Relaxed surfaces of PtScTe (P4/nmm)

Miller indices refer to the conventional cell with roughly a = 4.0 Å, c = 7.5 Å. A slab's termination, or an adsorbate's site, needn't be the most stable one. Unless it was free, the lattice is the bulk crystal's, which may come from another functional.

A (001) slab (4 Pt, 4 Sc and 4 Te atoms), relaxed in r2SCAN+rVV10:
12
Lattice="3.8973 0 0 0 3.8973 0 0 0 29.3971" pbc="T T F"
Te 2.923 2.923 7.319
Sc 0.974 0.974 8.445
Pt 2.923 0.974 10.445
Pt 0.974 2.923 10.445
Sc 2.923 2.923 12.46
Te 0.974 0.974 13.504
Te 2.923 2.923 15.893
Sc 0.974 0.974 16.937
Pt 2.923 0.974 18.952
Pt 0.974 2.923 18.952
Sc 2.923 2.923 20.953
Te 0.974 0.974 22.078
